Relaxed structures from a DFT study of interstitial H near the interface of pseudomorphic Al0.25Ga0.75N on GaN(0001)

They can include metastable forms and reference structures, such as a clean host or a free molecule. Learned potentials proposed many of the starting structures, and made any amorphous part.

A periodic cell (Al20Ga140HN160, charge +1), relaxed in r2SCAN:
321
Lattice="12.7344 0 0 0 11.0283 0 0 0 25.7721" pbc="T T T"
N -0.001 1.842 0.728
N 3.189 1.835 0.655
N 6.366 1.842 0.707
N 9.543 1.835 0.655
N 1.587 4.594 0.728
N 4.781 4.598 0.702
N 7.951 4.598 0.702
N 11.145 4.594 0.728
N -0.001 7.359 0.655
N 3.189 7.357 0.702
N 6.366 7.354 0.663
N 9.543 7.357 0.702
N 1.594 10.103 0.702
N 4.774 10.109 0.708
N 7.958 10.109 0.708
N 11.138 10.103 0.702
Ga 1.61 0.913 1.307
Ga 4.774 0.92 1.328
Ga 7.957 0.92 1.328
Ga 11.122 0.913 1.307
Ga 3.199 3.664 1.307
Ga 6.366 3.676 1.338
Ga 9.533 3.664 1.307
Ga 12.733 3.677 1.349
Ga 4.782 6.437 1.328
Ga 7.95 6.438 1.328
Ga 1.589 6.454 1.307
Ga 11.143 6.454 1.307
Ga -0.001 9.189 1.326
Ga 3.187 9.191 1.338
Ga 6.366 9.184 1.33
Ga 9.544 9.191 1.338
N 1.616 0.902 3.266
N 4.775 0.92 3.288
N 7.957 0.92 3.288
N 11.116 0.902 3.266
N 3.21 3.664 3.266
N 6.366 3.674 3.294
N 9.523 3.664 3.266
N 4.777 6.433 3.289
N 7.955 6.433 3.289
N 1.594 6.465 3.266
N 11.137 6.465 3.266
N -0.001 9.193 3.288
N 3.19 9.192 3.294
N 6.366 9.188 3.289
N 9.542 9.192 3.294
N -0.001 3.677 3.381
Ga -0.001 1.745 3.836
Ga 1.672 4.643 3.836
Ga 11.061 4.643 3.836
Ga 3.191 1.834 3.925
Ga 6.366 1.837 3.926
Ga 9.541 1.834 3.925
Ga 4.788 4.598 3.926
Ga 7.944 4.598 3.926
Ga -0.001 7.361 3.924
Ga 3.196 7.363 3.926
Ga 6.366 7.355 3.93
Ga 9.536 7.363 3.926
Ga 1.599 10.097 3.925
Ga 4.78 10.112 3.927
Ga 7.952 10.112 3.926
Ga 11.133 10.097 3.925
N -0.001 1.796 5.827
Ga 0 3.676 5.802
N 1.628 4.617 5.827
N 11.105 4.617 5.828
N 3.179 1.84 5.881
N 6.366 1.839 5.883
N 9.553 1.841 5.881
N 4.773 4.595 5.883
N 7.96 4.595 5.883
N -0.001 7.35 5.881
N 3.181 7.352 5.883
N 6.366 7.353 5.885
N 9.552 7.352 5.883
N 1.591 10.111 5.883
N 4.774 10.111 5.883
N 7.958 10.111 5.883
N 11.142 10.111 5.883
Ga 1.6 0.916 6.525
Ga 4.777 0.918 6.524
Ga 7.955 0.918 6.524
Ga 11.133 0.917 6.525
Ga 3.19 3.671 6.525
Ga 6.366 3.676 6.524
Ga 9.543 3.671 6.525
Ga 1.59 6.443 6.525
Ga 4.776 6.434 6.524
Ga 7.957 6.434 6.524
Ga 11.143 6.443 6.525
Ga -0.001 9.193 6.524
Ga 3.186 9.191 6.524
Ga 6.366 9.191 6.524
Ga 9.547 9.192 6.523
H 12.731 3.678 7.728
N 1.586 0.921 8.477
N 4.771 0.922 8.476
N 7.961 0.923 8.476
N 11.146 0.921 8.477
N 3.178 3.679 8.477
N 6.366 3.675 8.478
N 9.554 3.679 8.477
N 1.591 6.429 8.477
N 4.774 6.433 8.477
N 7.958 6.433 8.477
N 11.141 6.429 8.477
N -0.001 9.187 8.477
N 3.183 9.192 8.478
N 6.366 9.193 8.476
N 9.549 9.192 8.478
N 12.733 3.677 8.736
Ga 3.183 1.838 9.124
Ga 6.366 1.837 9.121
Ga 9.549 1.838 9.124
Ga 4.78 4.598 9.121
Ga 7.952 4.598 9.121
Ga -0.001 7.352 9.125
Ga 3.188 7.357 9.121
Ga 6.366 7.355 9.118
Ga 9.544 7.357 9.121
Ga 1.593 10.103 9.122
Ga 4.777 10.112 9.12
Ga 7.955 10.112 9.12
Ga 11.139 10.103 9.122
Ga -0.001 1.773 9.185
Ga 1.648 4.629 9.185
Ga 11.084 4.629 9.185
N -0.001 1.824 11.114
N 3.18 1.84 11.072
N 6.366 1.836 11.072
N 9.552 1.84 11.072
N 1.603 4.603 11.113
N 4.772 4.596 11.073
N 7.96 4.596 11.073
N 11.129 4.603 11.114
N -0.001 7.351 11.072
N 3.182 7.351 11.073
N 6.366 7.353 11.067
N 9.55 7.351 11.073
N 1.589 10.111 11.074
N 4.777 10.112 11.072
N 7.955 10.112 11.072
N 11.143 10.111 11.074
Ga 1.6 0.914 11.738
Ga 4.774 0.92 11.718
Ga 7.958 0.92 11.718
Ga 11.132 0.913 11.737
Ga -0.001 3.677 11.727
Ga 3.192 3.672 11.737
Ga 6.366 3.676 11.707
Ga 9.539 3.672 11.737
Ga 1.592 6.446 11.738
Ga 4.777 6.435 11.718
Ga 7.955 6.435 11.718
Ga 11.14 6.446 11.738
Ga -0.001 9.191 11.721
Ga 3.185 9.191 11.707
Ga 6.366 9.189 11.716
Ga 9.547 9.191 11.707
N 1.625 0.936 13.686
N 4.744 0.938 13.674
N 7.988 0.938 13.674
N 11.107 0.936 13.686
N 3.185 3.639 13.686
N 9.546 3.639 13.686
N 6.366 3.677 13.65
N 12.733 3.677 13.664
N 1.56 6.455 13.687
N 4.805 6.451 13.674
N 7.927 6.451 13.674
N 11.172 6.456 13.687
N 3.183 9.191 13.651
N 6.366 9.155 13.672
N 9.549 9.191 13.651
N 12.733 9.156 13.676
Ga -0.001 1.837 14.302
Al 3.185 1.837 14.29
Ga 6.366 1.839 14.295
Al 9.546 1.837 14.29
Ga 1.592 4.597 14.302
Ga 4.777 4.597 14.299
Ga 7.955 4.597 14.299
Ga 11.14 4.597 14.302
Al -0.001 7.356 14.291
Ga 3.185 7.355 14.299
Al 6.366 7.353 14.28
Ga 9.547 7.355 14.299
Ga 1.592 10.107 14.3
Ga 4.775 10.11 14.294
Ga 7.957 10.11 14.294
Ga 11.14 10.107 14.3
N 3.183 1.838 16.179
N 9.549 1.838 16.179
N 6.366 1.875 16.248
N -0.001 7.354 16.18
N 6.366 7.353 16.172
N 4.743 10.092 16.247
N 7.989 10.092 16.247
N -0.001 1.874 16.253
N 1.56 4.578 16.253
N 4.806 4.579 16.251
N 7.926 4.578 16.251
N 11.172 4.578 16.253
N 3.184 7.389 16.251
N 9.549 7.389 16.251
N 1.621 10.091 16.252
N 11.11 10.091 16.252
Ga 1.597 0.923 16.857
Ga 4.769 0.923 16.855
Ga 7.963 0.923 16.855
Ga 11.135 0.923 16.857
Ga 3.183 3.67 16.857
Al 6.366 3.677 16.851
Ga 9.549 3.67 16.857
Al 12.733 3.677 16.853
Ga 1.585 6.438 16.857
Ga 4.781 6.438 16.855
Ga 7.95 6.438 16.855
Ga 11.147 6.438 16.857
Al 3.183 9.191 16.851
Ga 6.366 9.184 16.852
Al 9.548 9.191 16.851
Ga 12.733 9.184 16.859
N 6.366 3.677 18.741
N 12.733 3.677 18.743
N 3.182 9.191 18.741
N 9.549 9.191 18.741
N 1.623 0.939 18.812
N 4.741 0.939 18.81
N 7.991 0.939 18.81
N 11.108 0.939 18.812
N 3.182 3.639 18.811
N 9.55 3.639 18.811
N 1.558 6.453 18.812
N 4.807 6.453 18.809
N 7.925 6.453 18.809
N 11.174 6.453 18.812
N 6.366 9.153 18.807
N 12.733 9.153 18.813
Ga -0.001 1.846 19.414
Al 3.183 1.839 19.413
Ga 6.366 1.845 19.411
Al 9.549 1.839 19.413
Ga 1.585 4.592 19.414
Ga 4.78 4.593 19.412
Ga 7.952 4.593 19.412
Ga 11.147 4.592 19.414
Al -0.001 7.352 19.413
Ga 3.183 7.359 19.412
Al 6.366 7.353 19.41
Ga 9.549 7.359 19.412
Ga 1.597 10.107 19.413
Ga 4.769 10.106 19.411
Ga 7.963 10.106 19.411
Ga 11.135 10.107 19.413
N 3.182 1.839 21.303
N 9.55 1.839 21.303
N -0.001 7.351 21.303
N 6.366 7.354 21.298
N -0.001 1.878 21.373
N 6.366 1.877 21.368
N 1.557 4.576 21.373
N 4.807 4.577 21.37
N 7.925 4.577 21.37
N 11.175 4.576 21.373
N 3.182 7.391 21.37
N 9.55 7.391 21.37
N 1.624 10.092 21.371
N 4.742 10.091 21.368
N 7.99 10.091 21.368
N 11.108 10.092 21.371
Ga 1.596 0.924 21.971
Ga 4.769 0.922 21.967
Ga 7.963 0.923 21.967
Ga 11.136 0.924 21.971
Ga 3.182 3.67 21.971
Al 6.366 3.676 21.968
Ga 9.55 3.67 21.971
Al 12.733 3.677 21.974
Ga 1.585 6.437 21.971
Ga 4.782 6.438 21.967
Ga 7.95 6.438 21.967
Ga 11.147 6.437 21.971
Ga -0.001 9.184 21.966
Al 3.183 9.191 21.968
Ga 6.366 9.184 21.968
Al 9.548 9.191 21.968
N 1.623 0.94 23.932
N 4.741 0.939 23.925
N 7.991 0.939 23.925
N 11.108 0.94 23.932
N 3.181 3.638 23.932
N 9.55 3.638 23.932
N 6.366 3.675 23.861
N 12.733 3.677 23.873
N 1.557 6.452 23.932
N 4.811 6.455 23.925
N 7.921 6.455 23.925
N 11.175 6.452 23.932
N 3.184 9.192 23.862
N 6.366 9.151 23.927
N 9.548 9.192 23.862
N 12.733 9.151 23.923
Ga -0.001 1.843 24.529
Al 3.186 1.837 24.527
Ga 6.366 1.843 24.523
Al 9.546 1.837 24.527
Ga 1.587 4.593 24.529
Ga 4.781 4.596 24.519
Ga 7.951 4.596 24.519
Ga 11.145 4.593 24.529
Al -0.001 7.355 24.527
Ga 3.187 7.359 24.519
Al 6.366 7.354 24.534
Ga 9.545 7.359 24.519
Ga 1.595 10.104 24.518
Ga 4.772 10.108 24.523
Ga 7.96 10.108 24.523
Ga 11.137 10.104 24.518

A periodic cell (Al20Ga140HN160, charge +1), relaxed in r2SCAN:
321
Lattice="12.7344 0 0 0 11.0283 0 0 0 25.7721" pbc="T T T"
N 3.183 1.831 0.658
N 6.367 1.84 0.708
N 9.547 1.838 0.663
N 12.731 1.833 0.702
N 1.588 4.595 0.728
N 4.782 4.59 0.7
N 7.955 4.595 0.708
N 11.136 4.59 0.7
N 0 7.35 0.681
N 3.18 7.353 0.728
N 6.37 7.355 0.657
N 9.543 7.357 0.702
N 1.592 10.114 0.7
N 4.778 10.11 0.702
N 7.959 10.109 0.709
N 11.132 10.11 0.702
Ga 1.595 0.925 1.326
Ga 4.773 0.922 1.327
Ga 7.962 0.921 1.33
Ga 11.13 0.922 1.326
Ga 3.196 3.66 1.308
Ga 6.37 3.673 1.34
Ga 9.543 3.667 1.328
Ga 12.717 3.666 1.319
Ga 1.585 6.436 1.336
Ga 4.794 6.429 1.308
Ga 7.952 6.435 1.326
Ga 11.129 6.429 1.307
Ga 3.185 9.207 1.319
Ga 6.368 9.185 1.328
Ga 9.546 9.191 1.34
Ga 12.729 9.201 1.307
N 1.591 0.923 3.288
N 4.779 0.921 3.287
N 7.959 0.919 3.289
N 11.131 0.921 3.287
N 3.205 3.655 3.266
N 6.368 3.675 3.296
N 9.546 3.673 3.288
N 12.709 3.657 3.274
N 4.802 6.423 3.267
N 7.955 6.431 3.287
N 11.116 6.423 3.266
N 3.187 9.219 3.274
N 6.366 9.186 3.289
N 9.547 9.188 3.296
N 12.726 9.217 3.266
N 1.588 6.434 3.372
Ga 1.591 4.504 3.837
Ga 3.261 7.396 3.837
Ga 12.653 7.398 3.841
Ga 3.19 1.824 3.929
Ga 6.37 1.838 3.927
Ga 9.544 1.839 3.93
Ga 12.724 1.823 3.925
Ga 4.782 4.59 3.921
Ga 7.958 4.594 3.926
Ga 11.131 4.59 3.921
Ga 6.379 7.353 3.93
Ga 9.534 7.352 3.926
Ga 1.589 10.117 3.921
Ga 4.787 10.12 3.926
Ga 7.956 10.111 3.927
Ga 11.128 10.12 3.926
N 1.59 4.553 5.828
Ga 1.589 6.433 5.809
N 3.218 7.372 5.829
N 12.696 7.373 5.83
N 3.182 1.839 5.885
N 6.365 1.838 5.883
N 9.549 1.838 5.885
N 12.732 1.838 5.883
N 4.77 4.596 5.88
N 7.957 4.595 5.883
N 11.144 4.596 5.879
N 6.363 7.351 5.885
N 9.55 7.35 5.883
N 1.59 10.106 5.879
N 4.772 10.108 5.883
N 7.957 10.108 5.883
N 11.143 10.108 5.883
Ga 1.589 0.92 6.524
Ga 4.777 0.919 6.524
Ga 7.957 0.918 6.524
Ga 11.138 0.919 6.524
Ga 3.191 3.673 6.525
Ga 6.368 3.674 6.523
Ga 9.546 3.675 6.524
Ga 12.722 3.672 6.525
Ga 4.78 6.426 6.526
Ga 7.957 6.431 6.524
Ga 11.132 6.426 6.525
Ga -0.001 9.2 6.525
Ga 3.18 9.2 6.525
Ga 6.367 9.191 6.524
Ga 9.547 9.19 6.524
H 1.596 6.429 7.726
N 1.589 0.914 8.477
N 4.774 0.919 8.476
N 7.957 0.92 8.477
N 11.14 0.919 8.476
N 0.003 3.677 8.479
N 3.177 3.677 8.477
N 6.362 3.678 8.479
N 9.552 3.679 8.476
N 4.769 6.435 8.477
N 7.957 6.431 8.476
N 11.145 6.435 8.477
N 3.182 9.185 8.479
N 6.365 9.19 8.477
N 9.549 9.189 8.479
N 12.732 9.185 8.477
N 1.591 6.432 8.734
Ga 3.185 1.83 9.12
Ga 6.367 1.838 9.12
Ga 9.547 1.839 9.118
Ga 12.729 1.829 9.122
Ga 4.773 4.595 9.127
Ga 7.958 4.594 9.121
Ga 11.139 4.595 9.127
Ga 6.372 7.353 9.119
Ga 9.542 7.351 9.121
Ga 1.589 10.108 9.128
Ga 4.78 10.115 9.122
Ga 7.956 10.112 9.12
Ga 11.136 10.115 9.121
Ga 1.591 4.53 9.185
Ga 3.238 7.383 9.185
Ga 12.677 7.384 9.181
N 3.182 1.837 11.069
N 6.365 1.836 11.072
N 9.549 1.838 11.067
N 12.732 1.835 11.074
N 1.592 4.584 11.114
N 4.769 4.597 11.077
N 7.959 4.596 11.072
N 11.14 4.597 11.077
N 9.549 7.348 11.073
N 3.192 7.355 11.114
N 6.365 7.351 11.068
N 12.723 7.358 11.108
N 1.588 10.109 11.078
N 4.775 10.111 11.073
N 7.955 10.11 11.072
N 11.143 10.11 11.073
Ga 1.591 0.921 11.721
Ga 4.774 0.92 11.719
Ga 7.959 0.919 11.716
Ga 11.136 0.92 11.719
Ga 3.19 3.667 11.738
Ga 6.367 3.675 11.707
Ga 9.547 3.673 11.718
Ga 12.724 3.668 11.727
Ga 1.588 6.434 11.738
Ga 4.785 6.43 11.737
Ga 7.955 6.433 11.719
Ga 11.132 6.43 11.737
Ga 3.184 9.201 11.727
Ga 6.366 9.188 11.718
Ga 9.548 9.19 11.707
Ga 12.73 9.199 11.738
N 1.621 0.938 13.676
N 4.743 0.936 13.674
N 7.988 0.937 13.672
N 11.109 0.936 13.674
N 3.185 3.638 13.687
N 9.548 3.64 13.674
N 6.365 3.676 13.65
N 12.729 3.674 13.664
N 4.807 6.449 13.686
N 11.169 6.449 13.686
N 1.559 6.45 13.687
N 7.926 6.451 13.674
N 3.181 9.194 13.664
N 6.365 9.153 13.674
N 9.549 9.189 13.65
N 12.732 9.158 13.687
Al 3.183 1.835 14.287
Ga 6.366 1.838 14.294
Al 9.548 1.838 14.281
Ga 12.731 1.835 14.301
Ga 1.589 4.592 14.302
Ga 4.777 4.593 14.303
Ga 7.956 4.595 14.295
Ga 11.137 4.593 14.304
Ga 3.183 7.353 14.302
Al 6.367 7.353 14.286
Ga 9.546 7.353 14.299
Al 12.731 7.353 14.289
Ga 1.59 10.112 14.305
Ga 4.776 10.11 14.3
Ga 7.957 10.109 14.293
Ga 11.137 10.11 14.299
N 3.182 1.836 16.177
N 9.549 1.838 16.172
N 6.365 1.874 16.247
N 7.926 4.577 16.248
N 6.366 7.352 16.176
N 12.732 7.352 16.179
N 7.988 10.091 16.247
N 12.732 1.872 16.252
N 1.559 4.576 16.253
N 4.805 4.577 16.254
N 11.171 4.577 16.254
N 3.182 7.388 16.253
N 9.548 7.388 16.251
N 1.621 10.092 16.255
N 4.744 10.091 16.251
N 11.108 10.091 16.251
Ga 1.596 0.923 16.859
Ga 4.768 0.922 16.856
Ga 7.963 0.922 16.852
Ga 11.133 0.922 16.855
Ga 3.182 3.668 16.857
Al 6.366 3.675 16.851
Ga 9.548 3.668 16.855
Al 12.732 3.675 16.853
Ga 1.584 6.436 16.857
Ga 4.78 6.437 16.857
Ga 7.951 6.436 16.855
Ga 11.146 6.437 16.857
Al 3.182 9.19 16.853
Ga 6.366 9.183 16.855
Al 9.548 9.19 16.851
Ga 12.731 9.183 16.857
N 6.365 3.676 18.741
N 12.732 3.676 18.743
N 3.181 9.19 18.743
N 9.548 9.19 18.741
N 1.623 0.938 18.813
N 4.74 0.938 18.81
N 7.99 0.938 18.807
N 11.107 0.938 18.81
N 3.181 3.638 18.812
N 9.549 3.638 18.81
N 1.557 6.452 18.812
N 4.806 6.452 18.811
N 7.924 6.452 18.81
N 11.174 6.452 18.812
N 6.365 9.152 18.81
N 12.732 9.152 18.812
Al 3.182 1.838 19.412
Ga 6.366 1.844 19.411
Al 9.548 1.837 19.41
Ga 12.732 1.845 19.413
Ga 1.584 4.592 19.414
Ga 4.779 4.591 19.413
Ga 7.951 4.591 19.411
Ga 11.146 4.592 19.413
Ga 3.182 7.358 19.414
Al 6.365 7.352 19.412
Ga 9.549 7.359 19.412
Al 12.732 7.352 19.413
Ga 1.595 10.105 19.414
Ga 4.768 10.105 19.413
Ga 7.963 10.106 19.411
Ga 11.134 10.105 19.412
N 3.182 1.839 21.301
N 9.548 1.837 21.299
N -0.001 7.351 21.303
N 6.365 7.352 21.301
N 6.366 1.875 21.368
N 12.732 1.877 21.371
N 1.557 4.577 21.373
N 4.806 4.576 21.373
N 7.924 4.575 21.368
N 11.173 4.576 21.373
N 3.181 7.389 21.373
N 9.549 7.39 21.37
N 1.623 10.089 21.373
N 4.74 10.089 21.371
N 7.99 10.091 21.368
N 11.108 10.089 21.37
Ga 1.596 0.923 21.966
Ga 4.768 0.923 21.967
Ga 7.963 0.922 21.969
Ga 11.133 0.923 21.967
Ga 3.181 3.669 21.971
Al 6.366 3.675 21.969
Ga 9.547 3.667 21.967
Al 12.733 3.676 21.973
Ga 1.583 6.437 21.973
Ga 4.779 6.437 21.971
Ga 7.95 6.436 21.967
Ga 11.147 6.437 21.971
Al 3.182 9.189 21.972
Ga 6.366 9.183 21.967
Al 9.547 9.19 21.969
Ga 12.731 9.182 21.971
N 1.625 0.939 23.923
N 4.74 0.939 23.925
N 7.991 0.939 23.927
N 11.104 0.939 23.925
N 3.179 3.636 23.932
N 9.546 3.634 23.925
N 0 3.676 23.869
N 6.367 3.674 23.862
N 1.555 6.453 23.937
N 4.807 6.455 23.932
N 7.922 6.452 23.925
N 11.176 6.455 23.932
N 12.731 9.148 23.932
N 3.183 9.188 23.869
N 6.367 9.15 23.925
N 9.546 9.191 23.862
Al 3.182 1.834 24.529
Ga 6.367 1.842 24.524
Al 9.547 1.838 24.533
Ga 12.731 1.838 24.519
Ga 1.586 4.594 24.529
Ga 4.781 4.591 24.517
Ga 7.953 4.593 24.523
Ga 11.14 4.591 24.517
Ga 3.181 7.355 24.529
Al 6.368 7.354 24.529
Ga 9.545 7.358 24.519
Al 12.732 7.351 24.539
Ga 1.593 10.11 24.516
Ga 4.774 10.109 24.519
Ga 7.96 10.108 24.525
Ga 11.132 10.108 24.519

A periodic cell (Al20Ga140HN160, charge +1), relaxed in r2SCAN:
321
Lattice="12.7344 0 0 0 11.0283 0 0 0 25.7721" pbc="T T T"
N 0.002 1.842 0.714
N 3.187 1.839 0.664
N 6.37 1.842 0.712
N 9.552 1.84 0.666
N 1.593 4.597 0.713
N 4.781 4.597 0.71
N 7.959 4.597 0.711
N 11.146 4.597 0.714
N 0.001 7.356 0.664
N 3.187 7.357 0.709
N 6.369 7.355 0.666
N 9.551 7.357 0.711
N 1.596 10.109 0.71
N 4.776 10.11 0.711
N 7.962 10.111 0.712
N 11.142 10.11 0.711
Ga 1.601 0.922 1.326
Ga 4.774 0.923 1.33
Ga 7.966 0.924 1.331
Ga 11.137 0.923 1.328
Ga 0.002 3.679 1.339
Ga 3.19 3.671 1.323
Ga 6.37 3.678 1.342
Ga 9.551 3.672 1.328
Ga 1.589 6.443 1.323
Ga 4.783 6.439 1.329
Ga 7.955 6.439 1.331
Ga 11.148 6.441 1.326
Ga 0.002 9.188 1.329
Ga 3.187 9.193 1.341
Ga 6.369 9.187 1.331
Ga 9.551 9.193 1.343
N 1.601 0.92 3.287
N 4.779 0.922 3.29
N 7.965 0.924 3.293
N 11.141 0.922 3.29
N 0.005 3.681 3.304
N 3.194 3.673 3.284
N 6.372 3.678 3.298
N 9.551 3.676 3.29
N 1.593 6.445 3.284
N 4.78 6.437 3.29
N 7.959 6.437 3.291
N 11.145 6.442 3.288
N 0.002 9.193 3.29
N 3.188 9.194 3.297
N 6.37 9.191 3.291
N 9.552 9.194 3.299
Ga 0.005 1.829 3.903
Ga 3.19 1.838 3.921
Ga 6.372 1.839 3.923
Ga 9.553 1.841 3.927
Ga 1.612 4.607 3.888
Ga 4.783 4.599 3.919
Ga 7.961 4.6 3.921
Ga 11.136 4.606 3.903
Ga 0.001 7.358 3.921
Ga 3.19 7.357 3.918
Ga 6.37 7.356 3.926
Ga 9.55 7.357 3.921
Ga 1.595 10.11 3.92
Ga 4.781 10.112 3.922
Ga 7.96 10.114 3.923
Ga 11.145 10.111 3.921
N 0.011 1.84 5.874
N 3.189 1.838 5.883
N 6.373 1.84 5.883
N 9.56 1.845 5.891
N 1.628 4.616 5.859
N 4.783 4.597 5.881
N 7.964 4.6 5.884
N 11.148 4.605 5.874
N 0.001 7.356 5.883
N 3.188 7.356 5.881
N 6.369 7.355 5.885
N 9.551 7.356 5.883
N 1.595 10.111 5.882
N 4.779 10.112 5.882
N 7.96 10.115 5.883
N 11.147 10.113 5.884
Ga 0.043 3.703 6.36
Ga 1.602 0.916 6.51
Ga 4.784 0.918 6.515
Ga 7.963 0.922 6.518
Ga 11.149 0.917 6.511
Ga 3.201 3.672 6.502
Ga 6.372 3.676 6.513
Ga 9.549 3.685 6.511
Ga 1.596 6.45 6.502
Ga 4.779 6.435 6.513
Ga 7.959 6.439 6.517
Ga 11.141 6.444 6.511
Ga 0.003 9.195 6.515
Ga 3.19 9.193 6.512
Ga 6.37 9.193 6.517
Ga 9.549 9.196 6.514
H 11.774 3.121 8.099
N 12.617 3.611 8.432
N 1.616 0.896 8.472
N 4.78 0.915 8.473
N 7.965 0.927 8.476
N 11.158 0.93 8.481
N 3.158 3.664 8.465
N 6.357 3.672 8.474
N 9.559 3.687 8.481
N 1.567 6.417 8.465
N 4.767 6.425 8.471
N 7.954 6.434 8.475
N 11.13 6.467 8.473
N 0 9.194 8.474
N 3.186 9.175 8.473
N 6.367 9.19 8.474
N 9.544 9.204 8.474
Ga 3.198 1.824 9.118
Ga 6.369 1.834 9.116
Ga 9.547 1.839 9.127
Ga 1.644 4.625 9.128
Ga 4.772 4.593 9.113
Ga 7.942 4.598 9.115
Ga 3.184 7.344 9.113
Ga 6.359 7.353 9.112
Ga 9.526 7.377 9.118
Ga 12.726 7.367 9.119
Ga 1.604 10.084 9.119
Ga 4.778 10.104 9.115
Ga 7.951 10.117 9.116
Ga 11.136 10.104 9.116
Ga 0.052 1.707 9.194
Ga 11.049 4.706 9.193
N 1.569 4.582 11.048
N 0.004 1.822 11.102
N 3.18 1.832 11.065
N 6.363 1.834 11.069
N 9.55 1.839 11.072
N 4.759 4.591 11.064
N 7.953 4.595 11.068
N 11.127 4.607 11.101
N 3.172 7.339 11.064
N 6.358 7.349 11.062
N 9.543 7.352 11.071
N 12.726 7.352 11.066
N 1.587 10.106 11.071
N 4.772 10.106 11.068
N 7.951 10.111 11.069
N 11.141 10.11 11.069
Ga 1.607 0.905 11.739
Ga 4.775 0.914 11.716
Ga 7.953 0.918 11.718
Ga 11.127 0.91 11.732
Ga 3.178 3.664 11.715
Ga 6.357 3.673 11.703
Ga 9.53 3.67 11.731
Ga 12.719 3.67 11.715
Ga 1.578 6.435 11.716
Ga 4.77 6.43 11.713
Ga 7.948 6.434 11.715
Ga 11.134 6.455 11.739
Ga 3.182 9.182 11.704
Ga 6.362 9.186 11.714
Ga 9.542 9.193 11.707
Ga 12.73 9.19 11.719
N 6.36 3.675 13.645
N 12.727 3.674 13.648
N 3.179 9.185 13.645
N 9.546 9.19 13.648
N 1.621 0.932 13.682
N 4.74 0.935 13.67
N 7.986 0.936 13.671
N 11.106 0.934 13.679
N 3.174 3.639 13.665
N 9.543 3.639 13.678
N 1.554 6.445 13.665
N 4.8 6.448 13.666
N 7.923 6.45 13.67
N 11.167 6.454 13.682
N 6.362 9.153 13.668
N 12.73 9.153 13.672
Al 3.183 1.836 14.284
Ga 6.362 1.837 14.293
Al 9.544 1.836 14.287
Ga 12.73 1.835 14.3
Ga 1.585 4.592 14.297
Ga 4.77 4.594 14.291
Ga 7.949 4.595 14.296
Ga 11.135 4.595 14.299
Ga 3.179 7.349 14.292
Al 6.361 7.351 14.278
Ga 9.541 7.354 14.299
Al 12.731 7.352 14.285
Ga 1.59 10.102 14.299
Ga 4.771 10.106 14.293
Ga 7.953 10.108 14.294
Ga 11.137 10.105 14.299
N 3.181 1.838 16.171
N 9.547 1.837 16.174
N 6.364 1.873 16.244
N 12.731 1.873 16.247
N 1.557 4.576 16.245
N 4.801 4.576 16.242
N 7.923 4.577 16.246
N 11.17 4.577 16.247
N 3.179 7.386 16.242
N 6.363 7.351 16.168
N 9.546 7.388 16.247
N 12.732 7.351 16.172
N 1.62 10.09 16.248
N 4.74 10.09 16.244
N 7.986 10.091 16.245
N 11.108 10.09 16.248
Al 6.362 3.675 16.849
Al 3.181 9.188 16.849
Ga 1.596 0.922 16.855
Ga 4.766 0.921 16.854
Ga 7.961 0.922 16.855
Ga 11.133 0.922 16.857
Ga 3.18 3.668 16.855
Ga 9.546 3.668 16.856
Al 12.73 3.675 16.852
Ga 1.583 6.436 16.856
Ga 4.778 6.436 16.853
Ga 7.947 6.436 16.855
Ga 11.145 6.437 16.855
Ga 6.363 9.182 16.853
Al 9.546 9.19 16.851
Ga 12.731 9.182 16.857
N 6.364 3.676 18.737
N 12.732 3.676 18.739
N 3.182 9.189 18.738
N 9.548 9.19 18.739
N 1.623 0.938 18.807
N 4.74 0.938 18.806
N 7.99 0.938 18.807
N 11.108 0.938 18.808
N 3.181 3.638 18.807
N 9.548 3.638 18.808
N 1.557 6.452 18.808
N 4.806 6.452 18.805
N 7.923 6.452 18.807
N 11.173 6.452 18.808
N 6.365 9.152 18.806
N 12.732 9.152 18.809
Al 3.182 1.838 19.412
Ga 6.365 1.845 19.413
Al 9.549 1.838 19.413
Ga 12.733 1.845 19.415
Ga 1.584 4.591 19.415
Ga 4.779 4.592 19.414
Ga 7.95 4.592 19.414
Ga 11.146 4.592 19.415
Ga 3.182 7.359 19.414
Al 6.365 7.352 19.412
Ga 9.548 7.359 19.414
Al 12.732 7.352 19.413
Ga 1.596 10.106 19.414
Ga 4.768 10.105 19.413
Ga 7.962 10.106 19.414
Ga 11.134 10.106 19.415
N 3.183 1.839 21.3
N 9.55 1.839 21.3
N -0.001 7.353 21.301
N 6.366 7.353 21.299
N -0.001 1.877 21.37
N 6.367 1.877 21.369
N 1.558 4.577 21.37
N 4.808 4.577 21.369
N 7.925 4.577 21.369
N 11.175 4.577 21.37
N 3.183 7.391 21.369
N 9.55 7.391 21.37
N 1.624 10.091 21.369
N 4.742 10.091 21.369
N 7.991 10.091 21.369
N 11.109 10.091 21.37
Ga 1.598 0.923 21.973
Ga 4.769 0.923 21.972
Ga 7.965 0.923 21.972
Ga 11.135 0.923 21.973
Al -0.001 3.677 21.974
Ga 3.183 3.669 21.973
Al 6.367 3.677 21.973
Ga 9.55 3.669 21.973
Ga 1.585 6.438 21.973
Ga 4.782 6.438 21.972
Ga 7.951 6.438 21.972
Ga 11.148 6.438 21.973
Ga -0.001 9.184 21.972
Al 3.183 9.191 21.973
Ga 6.366 9.183 21.972
Al 9.55 9.191 21.973
N 1.627 0.941 23.93
N 4.742 0.94 23.929
N 7.994 0.941 23.929
N 11.108 0.941 23.93
N 3.184 3.638 23.93
N 9.551 3.638 23.93
N 0 3.678 23.868
N 6.368 3.677 23.866
N 1.558 6.455 23.93
N 4.811 6.455 23.929
N 7.925 6.455 23.929
N 11.177 6.455 23.93
N 0 9.152 23.929
N 3.184 9.192 23.866
N 6.368 9.152 23.929
N 9.551 9.192 23.866
Ga 0.001 1.843 24.528
Al 3.185 1.839 24.536
Ga 6.368 1.844 24.528
Al 9.551 1.839 24.537
Ga 1.589 4.595 24.528
Ga 4.781 4.595 24.526
Ga 7.956 4.595 24.528
Ga 11.147 4.595 24.528
Al 0 7.354 24.536
Ga 3.186 7.359 24.526
Al 6.368 7.354 24.537
Ga 9.55 7.358 24.527
Ga 1.596 10.108 24.527
Ga 4.773 10.108 24.528
Ga 7.963 10.109 24.529
Ga 11.139 10.108 24.528
